Relaxed structures: P21/c Pb2O3(100) on P4mm BaTiO3(110)

1 cell of Pb2O3(100) on 2 of BaTiO3(110), with [010] along [1-10]; the film is strained by +3.2% and −0.6% in the plane and −1.0% along its normal. The learned potential PET-MAD placed the film on the substrate, for up to three pairs of terminations. DFT then relaxed up to 6 Å on each side of the interface, with the rest of the substrate held and the rest of the film rigid, and the same atoms of each slab alone.

The interface (14 Ba, 90 O, 32 Pb and 14 Ti atoms), relaxed in r2SCAN+rVV10:
150
Lattice="0 5.6231 0 -8.0758 0 0 0 0 60.48" pbc="T T F"
O -6.103 1.396 6.838
O -2.065 1.396 6.838
Ba -4.04 5.618 7.859
Ba -0.002 5.618 7.859
O -4.111 2.929 8.02
O -0.073 2.929 8.02
Ti -6.017 2.592 8.102
Ti -1.979 2.592 8.102
O -6.12 4.353 9.344
O -2.082 4.353 9.344
O -6.091 1.456 9.508
O -2.053 1.456 9.508
Ti -5.972 5.542 10.814
Ti -1.935 5.542 10.814
O -4.129 5.612 10.812
O -0.091 5.612 10.812
Ba -8.06 2.79 10.858
Ba -4.022 2.79 10.858
O -6.101 1.406 12.24
O -2.063 1.406 12.24
O -6.101 4.217 12.24
O -2.063 4.217 12.24
Ba -8.063 0 13.646
Ba -4.025 0 13.646
Ti -5.989 2.812 13.646
O -4.123 2.812 13.646
Ti -1.951 2.812 13.646
O -0.085 2.812 13.646
O -6.101 1.406 15.052
O -2.063 1.406 15.052
O -6.101 4.217 15.052
O -2.063 4.217 15.052
Ti -5.989 0 16.457
O -4.123 0 16.457
Ti -1.951 0 16.457
O -0.085 0 16.457
Ba -8.063 2.812 16.457
Ba -4.025 2.812 16.457
O -6.101 1.406 17.863
O -2.063 1.406 17.863
O -6.101 4.217 17.863
O -2.063 4.217 17.863
Ba -8.063 0 19.269
Ba -4.025 0 19.269
Ti -5.989 2.812 19.269
O -4.123 2.812 19.269
Ti -1.951 2.812 19.269
O -0.085 2.812 19.269
O -6.11 1.449 20.646
O -2.068 1.445 20.654
O -6.1 4.24 20.715
O -2.063 4.234 20.715
Ba -8.057 2.825 22.029
Ba -4.025 2.826 22.044
O -4.133 0.032 22.074
O -0.108 0.023 22.093
Ti -5.957 5.586 22.112
Ti -1.935 5.589 22.104
O -6.093 1.515 23.379
O -2.052 1.494 23.402
O -6.119 4.435 23.614
O -2.113 4.432 23.623
Ti -6.011 2.714 24.718
Ti -1.962 2.735 24.698
O -4.137 2.972 24.838
O -0.064 2.992 24.804
Ba -0.039 0.036 25.201
Ba -4.074 0.041 25.332
O -6.161 1.621 26.114
O -2.093 1.772 26.159
O -4.658 4.635 27.718
O -0.44 0.163 27.814
Pb -7.89 2.331 27.857
Pb -3.913 2.503 27.909
O -1.939 3.309 29.026
O -5.98 1.541 29.06
Pb -1.022 5.191 29.712
Pb -5.088 5.262 29.686
O -3.035 0.621 29.912
O -7.06 4.208 29.969
O -0.364 1.445 30.731
O -4.389 3.386 30.66
Pb -6.388 2.392 30.981
Pb -2.353 2.439 30.959
O -5.553 0.486 31.682
O -1.516 4.343 31.675
O -2.686 1.759 32.914
O -6.687 3.103 32.917
Pb -3.298 5.185 33.065
Pb -7.33 5.29 33.074
Pb -1.027 2.382 34.545
Pb -5.061 2.49 34.557
O -5.67 0.288 34.703
O -1.668 4.57 34.702
O -2.787 1.508 35.915
O -6.872 3.354 35.911
Pb -5.997 5.219 36.674
Pb -1.954 5.262 36.678
O -8.016 0.623 36.819
O -3.978 4.233 36.808
O -5.36 1.428 37.692
O -1.324 3.439 37.7
Pb -3.345 2.41 37.831
Pb -7.38 2.456 37.837
O -2.512 0.54 38.596
O -6.505 4.322 38.601
O -7.707 1.759 39.804
O -3.632 3.103 39.807
Pb -0.243 5.185 39.955
Pb -4.275 5.29 39.964
Pb -6.047 2.382 41.435
Pb -2.006 2.49 41.447
O -2.615 0.288 41.593
O -6.689 4.57 41.591
O -7.808 1.508 42.805
O -3.817 3.354 42.801
Pb -2.942 5.219 43.564
Pb -6.975 5.262 43.567
O -4.961 0.623 43.709
O -0.923 4.233 43.698
O -2.305 1.428 44.582
O -6.345 3.439 44.59
Pb -0.29 2.41 44.721
Pb -4.325 2.456 44.727
O -7.533 0.54 45.485
O -3.45 4.322 45.491
O -4.652 1.759 46.694
O -0.577 3.103 46.697
Pb -5.264 5.185 46.845
Pb -1.22 5.29 46.854
Pb -2.992 2.382 48.325
Pb -7.027 2.49 48.336
O -7.636 0.288 48.483
O -3.634 4.57 48.481
O -4.743 1.594 49.792
O -0.721 3.287 49.785
Pb -8.019 5.219 50.436
Pb -3.981 5.279 50.436
O -1.937 0.639 50.508
O -5.977 4.237 50.534
O -7.276 1.315 51.572
O -3.235 3.567 51.586
Pb -1.23 2.416 51.713
Pb -5.265 2.457 51.722
O -4.507 0.469 52.432
O -0.473 4.407 52.433
O -1.689 1.557 53.498
O -5.728 3.301 53.513
Pb -2.59 5.204 53.603
Pb -6.63 5.278 53.601

The strained slab of P21/c Pb2O3(100) alone (48 O and 32 Pb atoms), relaxed in r2SCAN+rVV10:
80
Lattice="0 5.6231 0 -8.0758 0 0 0 0 40.32" pbc="T T F"
Pb -3.696 2.367 7.298
Pb -7.733 2.501 7.296
O -0.536 0.513 7.383
O -4.579 4.354 7.372
O -5.813 1.585 8.439
O -1.775 3.279 8.443
Pb -5.051 5.217 9.144
Pb -1.012 5.269 9.153
O -3.041 0.75 9.283
O -7.08 4.105 9.274
O -0.303 1.434 10.342
O -4.34 3.428 10.32
Pb -6.329 2.392 10.431
Pb -2.293 2.471 10.432
O -5.578 0.446 11.073
O -1.525 4.412 11.081
O -2.68 1.766 12.374
O -6.68 3.11 12.377
Pb -3.292 5.192 12.525
Pb -7.324 5.296 12.534
Pb -1.02 2.389 14.005
Pb -5.055 2.496 14.016
O -5.664 0.295 14.163
O -1.662 4.576 14.161
O -2.78 1.515 15.375
O -6.866 3.361 15.37
Pb -5.99 5.226 16.133
Pb -1.948 5.269 16.137
O -8.01 0.63 16.278
O -3.972 4.24 16.268
O -5.354 1.435 17.152
O -1.318 3.445 17.159
Pb -3.339 2.416 17.29
Pb -7.374 2.463 17.296
O -2.506 0.547 18.055
O -6.499 4.329 18.061
O -7.701 1.766 19.264
O -3.625 3.11 19.267
Pb -0.236 5.192 19.415
Pb -4.269 5.296 19.423
Pb -6.041 2.389 20.895
Pb -2 2.496 20.906
O -2.609 0.295 21.052
O -6.682 4.576 21.051
O -7.801 1.515 22.265
O -3.811 3.361 22.26
Pb -2.936 5.226 23.023
Pb -6.969 5.269 23.027
O -4.955 0.63 23.168
O -0.917 4.24 23.158
O -2.298 1.435 24.042
O -6.339 3.445 24.049
Pb -0.284 2.416 24.18
Pb -4.319 2.463 24.186
O -7.527 0.547 24.945
O -3.444 4.329 24.951
O -4.646 1.766 26.154
O -0.57 3.11 26.156
Pb -5.257 5.192 26.304
Pb -1.214 5.296 26.313
Pb -2.986 2.389 27.784
Pb -7.021 2.496 27.796
O -7.629 0.295 27.942
O -3.627 4.576 27.941
O -0.715 3.294 29.245
O -4.737 1.601 29.251
Pb -8.013 5.225 29.895
Pb -3.975 5.286 29.895
O -1.931 0.646 29.967
O -5.971 4.243 29.994
O -7.27 1.322 31.031
O -3.229 3.574 31.045
Pb -1.224 2.423 31.172
Pb -5.259 2.464 31.181
O -4.501 0.476 31.891
O -0.467 4.413 31.892
O -1.683 1.564 32.957
O -5.721 3.308 32.972
Pb -2.584 5.211 33.062
Pb -6.624 5.285 33.06
